Relaxed structures: Re(0001) on Ta-ended TaN(0001) (ε-TaN structure)

The metal film is strained to fit the substrate, and the learned potential PET-MAD placed it. DFT then relaxed the substrate's upper half and the film's two nearest planes, with the rest of the film rigid.

The substrate's slab alone (36 N and 36 Ta atoms), relaxed in r2SCAN+rVV10:
72
Lattice="10.378 0 0 -5.189 8.9876 0 0 0 26.8227" pbc="T T F"
Ta 0 0 5.5
N 1.933 0 5.515
Ta 5.189 0 5.5
N 7.122 0 5.515
N -0.967 1.674 5.515
N 4.222 1.674 5.515
N 1.627 2.819 5.515
N 6.816 2.819 5.515
Ta -2.595 4.494 5.5
N -0.662 4.494 5.515
Ta 2.594 4.494 5.5
N 4.527 4.494 5.515
N -3.561 6.168 5.515
N 1.628 6.168 5.515
N -0.967 7.313 5.515
N 4.222 7.313 5.515
Ta 2.594 1.498 6.701
Ta 7.783 1.498 6.701
Ta 0 2.996 6.701
Ta 5.189 2.996 6.701
Ta 0 5.992 6.701
Ta 5.189 5.992 6.701
Ta -2.595 7.49 6.701
Ta 2.594 7.49 6.701
Ta 0 0 8.281
N 2.038 0 8.281
Ta 5.189 0 8.281
N 7.227 0 8.281
N -1.019 1.765 8.281
N 4.17 1.765 8.281
N 1.576 2.729 8.281
N 6.765 2.729 8.281
Ta -2.595 4.494 8.281
N -0.557 4.494 8.281
Ta 2.595 4.494 8.281
N 4.632 4.494 8.281
N -3.613 6.259 8.281
N 1.576 6.259 8.281
N -1.019 7.223 8.281
N 4.17 7.223 8.281
Ta 2.594 1.498 9.713
Ta 7.783 1.498 9.713
Ta 0 2.995 9.713
Ta 5.189 2.995 9.713
Ta 0 5.992 9.713
Ta 5.189 5.992 9.713
Ta -2.595 7.489 9.713
Ta 2.594 7.489 9.713
Ta 0 0 11.213
N 2.029 0 11.165
Ta 5.189 0 11.213
N 7.218 0 11.165
N -1.015 1.757 11.165
N 4.174 1.757 11.165
N 1.58 2.736 11.166
N 6.769 2.736 11.166
Ta -2.594 4.494 11.213
N -0.565 4.494 11.165
Ta 2.595 4.494 11.213
N 4.624 4.494 11.165
N -3.609 6.251 11.165
N 1.58 6.251 11.165
N -1.015 7.23 11.166
N 4.174 7.23 11.166
Ta 2.595 1.498 12.582
Ta 7.784 1.498 12.582
Ta -0.001 2.996 12.582
Ta 5.188 2.996 12.582
Ta 0 5.992 12.582
Ta 5.19 5.992 12.582
Ta -2.595 7.49 12.582
Ta 2.594 7.49 12.582

The strained film alone (52 Re atoms), relaxed in r2SCAN+rVV10:
52
Lattice="10.378 0 0 -5.189 8.9876 0 0 0 26.8227" pbc="T T F"
Re 8.848 0.289 15.118
Re 1.264 0.98 15.118
Re 4.058 1.671 15.118
Re 6.852 2.363 15.118
Re -0.732 3.054 15.118
Re 2.062 3.745 15.118
Re 4.856 4.437 15.118
Re -2.727 5.128 15.118
Re 0.067 5.819 15.118
Re 2.861 6.511 15.118
Re 5.655 7.202 15.118
Re -1.929 7.893 15.118
Re 0.865 8.585 15.118
Re 4.461 0.056 17.135
Re 7.255 0.748 17.135
Re -0.329 1.439 17.135
Re 2.465 2.13 17.135
Re 5.259 2.822 17.135
Re 8.054 3.513 17.135
Re 0.47 4.204 17.135
Re 3.264 4.896 17.135
Re 6.058 5.587 17.135
Re -1.526 6.279 17.135
Re 1.268 6.97 17.135
Re 4.062 7.661 17.135
Re -3.522 8.353 17.135
Re 8.852 0.289 19.344
Re 1.268 0.98 19.344
Re 4.062 1.671 19.344
Re 6.856 2.363 19.344
Re -0.728 3.054 19.344
Re 2.066 3.745 19.344
Re 4.86 4.437 19.344
Re -2.724 5.128 19.344
Re 0.07 5.819 19.344
Re 2.865 6.511 19.344
Re 5.659 7.202 19.344
Re -1.925 7.894 19.344
Re 0.869 8.585 19.344
Re 4.461 0.058 21.569
Re 7.255 0.75 21.569
Re -0.329 1.441 21.569
Re 2.465 2.132 21.569
Re 5.259 2.824 21.569
Re 8.054 3.515 21.569
Re 0.47 4.206 21.569
Re 3.264 4.898 21.569
Re 6.058 5.589 21.569
Re -1.526 6.28 21.569
Re 1.268 6.972 21.569
Re 4.062 7.663 21.569
Re -3.522 8.354 21.569
